Relaxed point defects in CdZn3O4 (P3m1)

Each is one defect in a periodic cell, named by the atoms that it adds and removes. Nearby atoms may have rearranged, and its site needn't be the most stable one. Unless it was free, the lattice is the bulk crystal's, which may come from another functional.

One O vacancy (Cd9O35Zn27, charge +1, atomic moments summing to 0.7 μB), relaxed in r2SCAN:
71
Lattice="9.8963 0 0 4.9481 8.5704 0 0 0 10.8773" pbc="T T T"
Cd 9.907 5.724 0.037
Cd 8.265 8.566 0.039
Cd 11.541 8.564 0.038
O 9.894 0.008 2.217
O 8.254 2.848 2.22
O 11.532 2.848 2.218
O 4.945 2.853 2.204
O 6.596 5.711 2.203
O 9.893 5.712 2.235
O 13.192 5.71 2.204
O 8.246 8.566 2.237
O 11.539 8.565 2.236
Zn 3.297 1.907 2.816
Zn 6.59 1.905 2.815
Zn 4.945 4.757 2.813
Zn 8.236 4.756 2.816
Zn 11.549 4.756 2.815
Zn 6.59 7.608 2.816
Zn 9.891 7.613 2.847
Zn 13.195 7.608 2.815
Zn 9.893 1.899 2.878
O 3.311 1.905 4.787
O 6.591 1.904 4.787
O 4.954 4.764 4.79
O 8.249 4.771 4.788
O 11.553 4.772 4.786
O 6.609 7.613 4.788
O 9.901 7.62 4.811
O 13.191 7.613 4.786
O 9.898 1.906 4.87
Zn 1.699 2.886 5.35
Zn 4.952 8.517 5.348
Zn 3.304 0.004 5.393
Zn 6.604 0.004 5.393
Zn 4.953 2.862 5.396
Zn 8.203 2.885 5.353
Zn 3.307 5.715 5.394
Zn 6.602 5.715 5.396
Zn 9.902 5.715 5.392
O 3.291 0 7.366
O 6.605 0 7.366
O 4.945 2.848 7.374
O 1.656 2.855 7.356
O 8.236 2.854 7.36
O 6.604 5.712 7.373
O 9.896 5.699 7.365
O 13.189 5.711 7.372
O 4.948 8.553 7.357
Zn 9.895 1.897 7.515
Zn 9.895 7.612 7.937
Zn 3.306 1.891 7.981
Zn 6.581 1.89 7.982
Zn 4.946 4.757 7.971
Zn 8.248 4.765 7.978
Zn 11.542 4.766 7.978
Zn 6.609 7.608 7.98
Zn 13.181 7.607 7.98
O 3.207 1.926 9.936
O 6.684 1.928 9.937
O 8.278 4.671 9.933
O 11.526 4.666 9.933
O 4.956 4.765 9.911
O 9.9 7.616 9.887
O 6.538 7.687 9.935
O 13.263 7.68 9.935
Cd 9.898 0.218 10.857
Cd 8.435 2.745 10.859
Cd 11.351 2.742 10.855
Cd 4.946 2.843 10.868
Cd 6.621 5.725 10.868
Cd 13.185 5.719 10.868

One Cd vacancy (Cd8O36Zn27, charge -2), relaxed in r2SCAN:
71
Lattice="9.8963 0 0 4.9481 8.5704 0 0 0 10.8773" pbc="T T T"
Cd 4.97 2.866 0.064
O 3.309 0.004 2.211
O 6.577 0.004 2.211
O 1.655 2.865 2.211
O 8.228 2.867 2.209
O 3.288 5.695 2.212
O 6.594 5.7 2.21
O 9.889 5.712 2.217
O 4.943 2.856 2.27
O 14.837 8.568 2.37
Zn 3.277 1.894 2.822
Zn 6.608 1.894 2.822
Zn 9.888 1.877 2.75
Zn 4.943 4.779 2.821
Zn 8.237 4.759 2.809
Zn 11.537 4.757 2.811
Zn 6.57 7.631 2.754
Zn 9.89 7.616 2.81
Zn 13.21 7.628 2.753
O 3.3 1.909 4.792
O 6.604 1.907 4.793
O 9.899 1.949 4.751
O 4.951 4.77 4.792
O 8.256 4.77 4.785
O 11.537 4.768 4.786
O 6.636 7.605 4.755
O 9.898 7.613 4.786
O 13.16 7.601 4.754
Zn 9.898 0.005 5.245
Zn 4.953 2.863 5.392
Zn 8.264 2.865 5.395
Zn 11.537 2.863 5.394
Zn 6.609 5.728 5.395
Zn 9.897 5.719 5.425
Zn 13.188 5.725 5.393
Zn 8.249 8.567 5.394
Zn 11.551 8.565 5.393
O 14.836 8.565 7.202
O 6.586 0 7.349
O 4.948 2.857 7.347
O 3.291 5.701 7.348
O 3.305 0.002 7.351
O 1.65 2.858 7.351
O 8.243 2.86 7.352
O 6.596 5.709 7.351
O 9.891 5.713 7.396
Zn 9.892 1.832 7.979
Zn 3.295 1.902 7.977
Zn 6.598 1.901 7.977
Zn 8.224 4.749 8.023
Zn 11.555 4.748 8.018
Zn 4.944 4.762 7.977
Zn 6.536 7.65 7.974
Zn 9.892 7.634 8.021
Zn 13.234 7.639 7.972
O 9.908 1.768 9.861
O 3.346 1.933 9.906
O 6.578 1.921 9.906
O 4.953 4.734 9.906
O 6.507 7.698 9.855
O 13.307 7.669 9.853
O 8.192 4.735 9.967
O 11.585 4.731 9.962
O 9.907 7.671 9.965
Cd 8.345 2.738 10.852
Cd 11.473 2.734 10.853
Cd 9.892 5.713 10.858
Cd 13.252 5.836 10.855
Cd 6.535 5.866 10.853
Cd 8.122 8.569 10.854
Cd 11.702 8.56 10.857

One Cd vacancy (Cd8O36Zn27, charge -1, atomic moments summing to 0.9 μB), loosely relaxed in r2SCAN:
71
Lattice="9.8963 0 0 4.9481 8.5704 0 0 0 10.8773" pbc="T T T"
Cd 9.885 5.705 0.008
Cd 4.954 2.855 0.067
O 3.305 0.001 2.2
O 6.582 0.001 2.2
O 8.23 2.866 2.203
O 11.547 2.865 2.2
O 6.594 5.703 2.205
O 9.89 5.713 2.225
O 13.185 5.705 2.203
O 4.941 2.856 2.266
O 14.834 8.568 2.375
Zn 3.275 1.893 2.822
Zn 6.607 1.895 2.823
Zn 9.885 1.878 2.764
Zn 4.943 4.779 2.825
Zn 8.234 4.758 2.817
Zn 11.541 4.756 2.816
Zn 6.567 7.63 2.769
Zn 9.889 7.62 2.815
Zn 13.209 7.629 2.78
O 3.298 1.908 4.794
O 6.602 1.906 4.795
O 9.9 1.95 4.764
O 4.949 4.769 4.796
O 8.253 4.769 4.791
O 11.543 4.768 4.79
O 6.637 7.605 4.768
O 9.9 7.619 4.79
O 13.163 7.603 4.777
Zn 0.006 0.008 5.239
Zn 4.951 2.862 5.39
Zn 8.259 2.864 5.393
Zn 11.54 2.864 5.392
Zn 6.607 5.725 5.394
Zn 9.898 5.719 5.412
Zn 13.19 5.722 5.395
Zn 8.25 8.568 5.392
Zn 11.55 8.568 5.394
O 0.004 0.003 7.208
O 3.306 0.001 7.361
O 1.652 2.859 7.361
O 4.946 2.855 7.354
O 8.241 2.857 7.356
O 6.594 5.711 7.357
O 9.896 5.714 7.391
O 13.192 5.715 7.365
O 11.548 8.567 7.366
Zn 6.553 7.649 7.942
Zn 13.259 7.653 7.925
Zn 3.301 1.906 7.978
Zn 6.597 1.908 7.975
Zn 9.898 1.853 7.951
Zn 4.951 4.758 7.976
Zn 8.228 4.752 7.998
Zn 11.556 4.753 8.001
Zn 9.898 7.63 8.003
O 9.892 1.761 9.845
O 6.491 7.681 9.837
O 13.329 7.686 9.832
O 3.32 1.916 9.915
O 6.578 1.912 9.912
O 4.945 4.735 9.912
O 8.205 4.741 9.949
O 11.586 4.746 9.958
O 9.914 7.662 9.961
Cd 11.461 2.741 10.858
Cd 8.329 2.755 10.857
Cd 6.544 5.832 10.86
Cd 13.251 5.816 10.868
Cd 8.119 8.555 10.859
Cd 11.681 8.565 10.867

One Zn vacancy (Cd9O36Zn26, charge -2), loosely relaxed in r2SCAN:
71
Lattice="9.8963 0 0 4.9481 8.5704 0 0 0 10.8773" pbc="T T T"
Cd 3.29 0.013 0.031
Cd 6.618 0.013 0.034
Cd 9.903 0.075 0.002
Cd 8.315 2.826 0.004
Cd 11.499 2.829 0
Cd 9.903 5.697 0.029
Cd 4.958 2.862 0.072
Cd 3.306 5.721 0.072
Cd 6.608 5.719 0.071
O 1.845 2.972 2.097
O 8.014 2.984 2.091
O 4.941 8.311 2.089
O 9.893 5.727 2.231
O 8.255 8.564 2.232
O 11.524 8.56 2.235
O 4.939 2.85 2.259
O 6.599 5.717 2.258
O 13.183 5.712 2.259
Zn 3.254 1.913 2.816
Zn 6.621 1.908 2.818
Zn 8.254 4.727 2.817
Zn 11.529 4.722 2.817
Zn 4.945 4.761 2.823
Zn 6.569 7.643 2.816
Zn 9.887 7.615 2.832
Zn 13.211 7.639 2.817
O 3.318 1.903 4.793
O 6.586 1.902 4.795
O 4.953 4.767 4.805
O 8.251 4.784 4.793
O 11.551 4.784 4.793
O 6.616 7.616 4.793
O 9.901 7.623 4.803
O 13.186 7.614 4.794
O 9.902 1.913 5.003
Zn 9.901 0.032 5.318
Zn 8.272 2.85 5.318
Zn 11.53 2.851 5.319
Zn 3.298 0.01 5.391
Zn 6.61 0.009 5.393
Zn 4.953 2.863 5.392
Zn 3.304 5.72 5.392
Zn 6.604 5.721 5.391
Zn 9.902 5.713 5.391
O 1.691 2.881 7.328
O 8.206 2.879 7.326
O 4.947 8.526 7.326
O 3.301 0 7.36
O 6.594 -0.001 7.362
O 4.949 2.864 7.359
O 3.304 5.713 7.359
O 6.593 5.712 7.358
O 9.897 5.716 7.36
Zn 9.896 1.906 7.793
Zn 3.296 1.913 7.968
Zn 6.6 1.912 7.971
Zn 4.948 4.762 7.986
Zn 8.24 4.753 7.967
Zn 11.552 4.755 7.967
Zn 6.587 7.617 7.967
Zn 9.894 7.617 7.975
Zn 13.203 7.617 7.97
O 9.903 1.91 9.748
O 3.321 1.912 9.902
O 6.591 1.911 9.905
O 4.954 4.767 9.926
O 8.242 4.771 9.901
O 11.564 4.775 9.902
O 6.605 7.609 9.902
O 9.901 7.62 9.921
O 13.196 7.61 9.904

One interstitial O atom (Cd9O37Zn27, charge -2), relaxed in r2SCAN:
73
Lattice="9.8963 0 0 4.9481 8.5704 0 0 0 10.8773" pbc="T T T"
Cd 6.622 0.024 0.018
Cd 0.137 0.159 0.05
Cd 3.231 0.152 0.049
Cd 4.9 2.816 0.002
Cd 8.349 2.816 0.004
Cd 6.627 5.737 0.042
Cd 3.356 5.777 0.011
Cd 9.894 5.772 0.013
O 1.696 1.458 1.129
O 4.918 2.786 2.201
O 8.293 2.783 2.202
O 6.608 5.603 2.239
O 3.312 5.695 2.21
O 9.901 5.692 2.208
O 11.555 8.531 2.225
O 4.893 8.408 2.307
O 8.322 8.382 2.317
Zn 3.134 1.816 2.691
Zn 10.066 1.82 2.714
Zn 6.603 1.874 2.793
Zn 4.924 4.686 2.814
Zn 8.291 4.685 2.816
Zn 6.604 7.555 2.793
Zn 9.948 7.568 2.888
Zn 13.166 7.576 2.885
Zn 11.555 4.929 2.961
O 11.539 3.058 3.082
O 3.388 1.815 4.771
O 9.836 1.817 4.792
O 6.609 1.872 4.754
O 4.961 4.743 4.777
O 8.274 4.745 4.78
O 6.611 7.548 4.779
O 9.947 7.607 4.845
O 13.182 7.608 4.841
O 11.571 4.968 4.96
Zn 1.669 2.889 5.123
Zn 4.956 2.817 5.327
Zn 8.261 2.819 5.329
Zn 4.974 8.531 5.333
Zn 8.254 8.529 5.328
Zn 6.616 5.667 5.391
Zn 6.618 0.004 5.454
Zn 3.381 5.738 5.467
Zn 9.863 5.735 5.468
O 11.56 2.903 7.16
O 5.006 2.882 7.289
O 8.218 2.877 7.293
O 6.614 5.691 7.349
O 4.98 8.538 7.303
O 8.255 8.538 7.298
O 6.621 0.005 7.423
O 9.866 5.747 7.426
O 3.365 5.751 7.426
Zn 3.304 1.914 7.743
Zn 9.919 1.914 7.753
Zn 11.564 4.778 7.833
Zn 6.618 7.606 7.948
Zn 6.607 1.93 7.984
Zn 4.982 4.738 7.986
Zn 8.245 4.736 7.985
Zn 9.881 7.658 8.014
Zn 13.253 7.659 8.025
O 3.391 1.947 9.646
O 9.865 1.954 9.66
O 11.571 4.934 9.802
O 6.624 1.946 9.922
O 8.266 4.749 9.926
O 4.98 4.751 9.927
O 6.625 7.583 9.867
O 9.852 7.705 9.958
O 13.296 7.713 9.969
Cd 11.582 2.977 10.563

One interstitial O atom (Cd9O37Zn27, charge -1, atomic moments summing to 0.9 μB), loosely relaxed in r2SCAN:
73
Lattice="9.8963 0 0 4.9481 8.5704 0 0 0 10.8773" pbc="T T T"
Cd 4.924 2.829 -0.001
Cd 8.328 2.831 0
Cd 6.625 5.738 0.022
Cd 3.368 5.801 0.013
Cd 9.877 5.799 0.012
Cd 0.122 0.179 0.066
Cd 3.233 0.173 0.069
O 1.684 1.631 1.228
O 4.928 2.777 2.202
O 8.293 2.778 2.203
O 6.608 5.606 2.224
O 3.313 5.67 2.211
O 9.902 5.671 2.211
O 11.556 8.516 2.205
O 4.906 8.407 2.274
O 8.309 8.393 2.282
Zn 3.22 1.792 2.743
Zn 9.994 1.794 2.749
Zn 6.61 1.851 2.792
Zn 4.941 4.68 2.816
Zn 8.274 4.682 2.817
Zn 6.604 7.534 2.807
Zn 11.554 4.912 2.938
Zn 9.943 7.56 2.862
Zn 13.17 7.563 2.856
O 11.551 3.01 3.055
O 3.374 1.822 4.779
O 9.852 1.821 4.787
O 6.611 1.863 4.751
O 4.961 4.738 4.777
O 8.267 4.739 4.779
O 6.609 7.552 4.779
O 9.939 7.598 4.818
O 13.184 7.596 4.813
O 11.565 4.896 4.925
Zn 1.668 2.864 5.17
Zn 4.968 2.817 5.333
Zn 8.254 2.817 5.333
Zn 8.255 8.52 5.341
Zn 6.613 5.669 5.4
Zn 9.861 5.727 5.448
Zn 4.967 8.519 5.352
Zn 11.564 8.561 5.439
Zn 3.373 5.727 5.45
O 11.566 2.897 7.19
O 5 2.873 7.296
O 8.231 2.869 7.296
O 4.987 8.539 7.314
O 8.251 8.539 7.304
O 3.361 5.745 7.403
O 6.615 5.7 7.361
O 9.871 5.745 7.401
O 11.57 8.567 7.405
Zn 3.316 1.903 7.775
Zn 9.917 1.904 7.776
Zn 11.562 4.792 7.837
Zn 6.612 1.918 7.973
Zn 4.98 4.738 7.984
Zn 8.251 4.737 7.977
Zn 6.621 7.609 7.978
Zn 9.886 7.652 8.004
Zn 13.25 7.651 8.012
O 3.373 1.944 9.691
O 9.882 1.953 9.693
O 11.569 5.002 9.797
O 6.626 1.939 9.911
O 4.971 4.755 9.923
O 8.271 4.754 9.918
O 6.622 7.625 9.91
O 9.831 7.723 9.948
O 13.309 7.726 9.954
Cd 11.58 3.039 10.506
Cd 6.621 0.01 10.87

One interstitial Cd atom (Cd10O36Zn27, charge +2), loosely relaxed in r2SCAN:
73
Lattice="9.8963 0 0 4.9481 8.5704 0 0 0 10.8773" pbc="T T T"
Cd 8.232 2.865 0.041
Cd 8.276 8.525 0.031
O 10.072 1.792 0.123
Cd 1.93 3.046 0.459
Cd 4.875 8.22 0.453
O 4.896 2.84 2.134
O 6.558 5.72 2.141
O 13.155 5.706 2.144
O 9.888 5.71 2.188
O 8.235 8.545 2.219
O 11.523 8.543 2.181
O 8.193 2.863 2.302
O 1.682 2.872 2.581
O 4.924 8.497 2.581
Zn 6.534 1.877 2.75
Zn 8.216 4.793 2.75
Zn 9.854 1.906 2.786
Zn 4.909 4.749 2.757
Zn 9.889 7.597 2.818
Zn 3.364 1.834 2.895
Zn 11.521 4.848 2.897
Zn 6.657 7.549 2.894
Zn 13.079 7.548 2.894
O 6.525 1.86 4.717
O 4.923 4.761 4.734
O 8.237 4.834 4.717
O 3.352 1.855 4.85
O 6.651 7.582 4.85
O 9.909 7.6 4.776
O 13.149 7.576 4.849
O 9.855 1.919 4.88
O 11.545 4.797 4.852
Zn 8.063 2.954 5.134
Zn 1.741 2.884 5.217
Zn 4.952 8.463 5.204
Zn 6.572 0 5.4
Zn 4.967 2.882 5.366
Zn 6.57 5.671 5.366
Zn 9.877 5.722 5.4
Zn 8.294 8.53 5.413
Zn 3.31 5.691 5.456
Zn 9.725 1.981 6.921
O 8.116 2.921 7.175
O 0.04 0.031 7.309
O 1.627 2.763 7.314
O 4.979 2.876 7.33
O 6.569 5.643 7.33
O 9.9 5.675 7.362
O 13.176 5.695 7.415
O 8.266 8.529 7.386
O 11.557 8.555 7.362
Zn 3.431 1.879 7.851
Zn 6.605 1.884 7.918
Zn 8.244 4.745 7.927
Zn 11.53 4.697 7.942
Zn 6.649 7.481 7.858
Zn 13.216 7.619 7.935
Zn 4.924 4.745 7.987
Zn 9.936 7.57 7.971
Cd 1 1.312 9.083
O 3.134 1.876 9.84
O 6.503 7.756 9.845
O 6.625 1.918 9.851
O 11.501 4.591 9.885
O 8.23 4.735 9.861
O 4.918 4.759 9.921
O 9.908 7.587 9.907
O 13.281 7.7 9.88
Cd 4.92 2.805 10.79
Cd 13.109 5.74 10.777
Cd 6.599 5.751 10.8
Cd 6.616 0.014 10.855
Cd 9.899 5.662 10.865

O in place of one Cd atom (Cd8O37Zn27, charge -2), loosely relaxed in r2SCAN:
72
Lattice="9.8963 0 0 4.9481 8.5704 0 0 0 10.8773" pbc="T T T"
Cd 9.938 5.665 0.001
Cd 4.973 2.768 0.149
Cd 7.935 3.287 0.074
O 9.375 1.309 0.179
O 6.53 5.765 2.099
O 8.307 8.553 2.147
O 1.623 2.786 2.169
O 13.142 5.624 2.191
O 9.886 5.696 2.232
O 11.596 8.557 2.151
O 4.928 2.836 2.327
O 8.141 2.967 2.275
O 14.816 8.523 2.597
Zn 9.785 1.883 2.662
Zn 6.604 1.846 2.823
Zn 3.247 1.861 2.818
Zn 11.499 4.657 2.806
Zn 4.952 4.787 2.803
Zn 8.159 4.871 2.817
Zn 13.184 7.524 2.797
Zn 9.964 7.62 2.768
Zn 6.625 7.653 2.75
O 9.847 1.945 4.743
O 3.3 1.872 4.799
O 6.606 1.867 4.802
O 4.962 4.747 4.787
O 11.517 4.691 4.79
O 8.218 4.818 4.798
O 13.161 7.501 4.801
O 6.689 7.604 4.768
O 9.961 7.594 4.76
Zn 4.949 8.547 5.154
Zn 1.614 2.783 5.388
Zn 4.958 2.837 5.378
Zn 8.232 2.9 5.364
Zn 3.272 5.625 5.41
Zn 6.569 5.75 5.441
Zn 9.905 5.701 5.408
Zn 8.318 8.529 5.396
Zn 11.603 8.537 5.421
O 4.959 8.511 7.179
O 4.98 2.821 7.343
O 8.222 2.937 7.341
O 1.624 2.712 7.365
O 3.26 5.545 7.375
O 9.925 5.677 7.393
O 6.541 5.769 7.405
O 8.404 8.512 7.363
O 11.686 8.548 7.385
Zn 9.798 1.77 7.845
Zn 3.342 1.85 7.969
Zn 6.632 1.891 8.012
Zn 11.507 4.603 8.036
Zn 4.953 4.696 8.048
Zn 8.203 4.827 8.04
Zn 13.313 7.486 7.975
Zn 10.062 7.584 8.044
Zn 6.626 7.717 7.974
O 9.433 2.15 9.733
O 13.629 7.234 9.846
O 6.666 8.184 9.842
O 3.404 1.895 9.897
O 6.599 1.879 9.944
O 11.402 4.354 9.975
O 5.037 4.642 9.989
O 8.027 5.198 9.962
O 10.383 7.596 9.982
Cd 6.116 6.358 10.733
Cd 7.369 0.038 10.818
Cd 1.512 2.234 10.808
Cd 3.151 5.432 10.822
Cd 8.573 8.445 10.762

O in place of one Cd atom (Cd8O37Zn27, charge -4), relaxed in r2SCAN:
72
Lattice="9.8963 0 0 4.9481 8.5704 0 0 0 10.8773" pbc="T T T"
Cd 4.953 2.793 0.041
Cd 6.588 5.663 0.029
O 10.484 1.358 0.625
O 3.372 5.772 2.137
O 8.281 2.749 2.158
O 5.012 2.834 2.244
O 9.883 5.698 2.205
O 8.197 8.528 2.187
O 11.487 8.501 2.164
O 6.629 5.618 2.26
O 1.847 3.018 2.382
Zn 10.059 1.782 2.514
Zn 8.294 4.601 2.749
Zn 6.675 1.842 2.752
Zn 3.347 1.855 2.757
Zn 4.924 4.748 2.822
Zn 11.603 4.893 2.791
Zn 9.824 7.587 2.795
Zn 6.638 7.497 2.882
Zn 13.114 7.605 2.876
O 4.95 8.403 2.938
O 3.39 1.818 4.737
O 6.583 1.819 4.745
O 9.967 1.957 4.681
O 8.291 4.692 4.746
O 4.935 4.729 4.812
O 11.561 4.849 4.778
O 9.865 7.557 4.783
O 6.698 7.459 4.892
O 13.063 7.546 4.886
Zn 4.954 8.54 5.084
Zn 1.729 2.886 5.157
Zn 8.286 2.763 5.264
Zn 4.976 2.813 5.391
Zn 8.246 8.533 5.418
Zn 6.664 5.571 5.466
Zn 3.296 5.687 5.535
Zn 9.886 5.666 5.471
Zn 11.471 8.521 5.463
O 1.873 2.881 7.093
O 4.951 8.568 7.145
O 8.168 2.688 7.206
O 4.969 2.824 7.354
O 6.677 5.525 7.418
O 9.854 5.657 7.443
O 8.179 8.53 7.377
O 11.402 8.48 7.426
O 3.307 5.717 7.487
Zn 10.042 1.875 7.675
Zn 6.516 7.493 7.894
Zn 6.578 1.832 7.981
Zn 3.307 1.88 7.971
Zn 13.216 7.681 7.982
Zn 4.964 4.72 8.051
Zn 9.746 7.537 8.109
Zn 8.387 4.425 8.197
Zn 11.464 4.589 8.173
O 10.106 3.134 9.099
O 6.165 7.391 9.759
O 3.257 1.941 9.899
O 6.605 1.891 9.92
O 13.183 8.164 9.858
O 4.833 4.701 9.985
O 9.407 7.652 10.047
O 8.104 4.427 10.149
O 11.73 5.208 10.083
Cd 8.668 2.136 10.59
Cd 9.741 5.626 10.825
Cd 13.529 6.295 10.794
Cd 11.258 8.454 10.769
Cd 2.452 0.149 10.875
Cd 11.57 3.154 10.876

O in place of one Cd atom (Cd8O37Zn27, charge -1, atomic moments summing to 0.9 μB), loosely relaxed in r2SCAN:
72
Lattice="9.8963 0 0 4.9481 8.5704 0 0 0 10.8773" pbc="T T T"
Cd 9.917 5.661 0.026
Cd 4.95 2.824 0.125
Cd 7.904 3.298 0.079
O 6.556 5.731 2.109
O 1.622 2.764 2.155
O 8.2 2.913 2.227
O 3.258 5.628 2.186
O 9.902 5.681 2.243
O 8.314 8.54 2.166
O 11.589 8.547 2.17
O 4.945 2.833 2.308
O 4.94 8.524 2.483
Zn 3.273 1.849 2.821
Zn 6.613 1.847 2.824
Zn 9.818 1.857 2.754
Zn 11.523 4.655 2.808
Zn 4.957 4.78 2.813
Zn 8.186 4.83 2.819
Zn 13.209 7.538 2.788
Zn 6.625 7.634 2.753
Zn 9.962 7.603 2.804
O 3.312 1.874 4.795
O 6.619 1.877 4.8
O 9.866 1.934 4.783
O 11.537 4.699 4.787
O 4.962 4.753 4.791
O 8.229 4.796 4.795
O 13.182 7.527 4.791
O 6.677 7.608 4.764
O 9.962 7.59 4.785
Zn 4.961 8.535 5.213
Zn 1.649 2.802 5.388
Zn 4.966 2.844 5.379
Zn 8.234 2.895 5.387
Zn 3.285 5.652 5.414
Zn 6.58 5.745 5.424
Zn 9.911 5.692 5.406
Zn 8.312 8.53 5.396
Zn 11.607 8.542 5.414
O 4.957 8.537 7.223
O 4.982 2.844 7.347
O 1.648 2.743 7.369
O 8.237 2.935 7.376
O 3.261 5.596 7.389
O 9.926 5.679 7.392
O 6.554 5.78 7.39
O 8.384 8.525 7.36
O 11.66 8.561 7.385
Zn 9.839 1.824 7.775
Zn 3.356 1.856 7.967
Zn 6.618 1.897 8.001
Zn 11.519 4.634 8.035
Zn 4.962 4.727 8.022
Zn 8.208 4.847 8.034
Zn 13.292 7.531 7.976
Zn 10.029 7.589 8.025
Zn 6.629 7.716 7.984
O 9.449 2.05 9.783
O 3.404 1.89 9.897
O 6.597 1.903 9.943
O 13.562 7.317 9.873
O 6.649 8.17 9.854
O 11.38 4.354 9.978
O 4.995 4.708 9.97
O 8.026 5.176 9.96
O 10.316 7.575 9.966
Cd 7.169 0.011 10.838
O 9.348 1.039 10.809
Cd 1.544 2.27 10.837
Cd 13.024 5.465 10.831
Cd 6.153 6.344 10.773
Cd 8.541 8.453 10.793

O in place of one Cd atom (Cd8O37Zn27, charge -3, atomic moments summing to 0.9 μB), loosely relaxed in r2SCAN:
72
Lattice="9.8963 0 0 4.9481 8.5704 0 0 0 10.8773" pbc="T T T"
Cd 4.943 2.8 0.072
Cd 11.653 3.112 0.083
O 10.45 1.305 0.69
O 8.286 2.775 2.142
O 3.376 5.774 2.114
O 6.638 5.637 2.229
O 9.894 5.705 2.201
O 11.481 8.532 2.161
O 8.207 8.552 2.179
O 5 2.847 2.27
O 1.835 3.019 2.366
Zn 10.041 1.834 2.587
Zn 3.348 1.86 2.802
Zn 6.676 1.872 2.756
Zn 8.295 4.629 2.753
Zn 4.936 4.772 2.818
Zn 11.616 4.909 2.799
Zn 6.644 7.516 2.849
Zn 9.829 7.598 2.797
Zn 13.115 7.618 2.812
O 4.954 8.446 2.844
O 9.962 1.967 4.676
O 3.365 1.836 4.777
O 6.596 1.849 4.754
O 4.926 4.741 4.805
O 8.286 4.707 4.754
O 11.564 4.855 4.782
O 6.68 7.496 4.85
O 9.858 7.562 4.786
O 13.082 7.57 4.824
Zn 4.952 8.547 5.085
Zn 1.719 2.909 5.198
Zn 8.286 2.787 5.301
Zn 4.972 2.827 5.394
Zn 6.64 5.61 5.413
Zn 8.24 8.535 5.434
Zn 11.479 8.533 5.424
Zn 3.302 5.719 5.51
Zn 9.891 5.673 5.473
O 1.805 2.909 7.147
O 14.826 8.552 7.13
O 8.215 2.72 7.261
O 4.946 2.821 7.358
O 6.629 5.551 7.373
O 8.154 8.527 7.393
O 11.392 8.496 7.391
O 9.858 5.623 7.457
O 13.198 5.738 7.465
Zn 10.025 1.832 7.71
Zn 6.483 7.503 7.913
Zn 6.573 1.841 7.981
Zn 3.276 1.884 7.986
Zn 4.928 4.712 8.04
Zn 13.184 7.696 7.975
Zn 8.255 4.539 8.104
Zn 9.749 7.538 8.088
Zn 11.512 4.63 8.167
O 10.224 2.805 9.314
O 6.143 7.366 9.788
O 3.283 1.884 9.922
O 6.57 1.889 9.919
O 13.151 8.171 9.854
O 8.194 4.404 10.043
O 4.866 4.69 9.974
O 9.42 7.589 10.026
O 11.77 5.126 10.065
Cd 8.595 2.103 10.642
Cd 9.802 5.585 10.827
Cd 3.672 6.301 10.757
Cd 11.228 8.456 10.776
Cd 2.52 0.067 10.857
Cd 6.66 5.595 10.863

O in place of one Cd atom (Cd8O37Zn27, charge +1, atomic moments summing to 0.9 μB), loosely relaxed in r2SCAN:
72
Lattice="9.8963 0 0 4.9481 8.5704 0 0 0 10.8773" pbc="T T T"
Cd 11.427 2.773 0.008
Cd 4.874 2.919 0.008
Cd 6.593 5.76 0.026
Cd 8.223 8.561 0.03
Cd 6.608 0.062 0.086
Cd 8.22 2.815 0.081
Cd 9.89 5.715 0.069
O 8.247 2.848 2.246
O 4.934 2.863 2.22
O 11.523 2.852 2.191
O 6.606 5.696 2.213
O 13.181 5.727 2.182
O 8.265 8.568 2.216
O 11.544 8.568 2.247
O 9.892 5.709 2.253
O 4.96 8.56 2.42
Zn 3.282 1.901 2.824
Zn 6.576 1.911 2.844
Zn 9.896 1.866 2.84
Zn 4.938 4.775 2.821
Zn 11.551 4.752 2.82
Zn 6.593 7.617 2.807
Zn 13.223 7.628 2.826
Zn 8.24 4.757 2.851
Zn 9.89 7.61 2.855
O 3.3 1.91 4.795
O 6.59 1.915 4.807
O 9.908 1.938 4.836
O 4.948 4.77 4.792
O 8.264 4.757 4.812
O 11.558 4.759 4.791
O 6.669 7.586 4.796
O 9.914 7.616 4.815
O 13.174 7.599 4.824
Zn 4.99 8.547 5.218
Zn 3.324 0.008 5.399
Zn 6.598 0.014 5.392
Zn 1.67 2.872 5.399
Zn 4.941 2.871 5.399
Zn 8.239 2.863 5.392
Zn 3.3 5.701 5.398
Zn 6.611 5.701 5.394
Zn 9.912 5.713 5.404
O 5.005 8.53 7.224
O 3.342 0 7.374
O 6.621 0.004 7.388
O 8.255 2.831 7.388
O 11.534 2.848 7.403
O 4.938 2.864 7.376
O 6.618 5.676 7.368
O 9.906 5.705 7.384
O 13.187 5.724 7.402
Zn 9.897 1.831 7.74
Zn 13.252 7.649 7.759
Zn 6.627 7.598 7.861
Zn 3.306 1.894 7.981
Zn 6.579 1.91 7.98
Zn 8.264 4.74 7.98
Zn 4.956 4.762 7.977
Zn 11.541 4.756 8
Zn 9.922 7.607 7.982
O 6.622 7.615 9.79
O 9.73 1.461 9.86
O 3.223 1.902 9.928
O 6.558 1.935 9.933
O 8.26 4.703 9.944
O 4.908 4.852 9.923
O 9.959 7.627 9.943
O 13.473 7.993 9.858
O 11.567 4.738 9.968
O 9.685 0.121 10.384
Cd 13.192 5.867 10.875
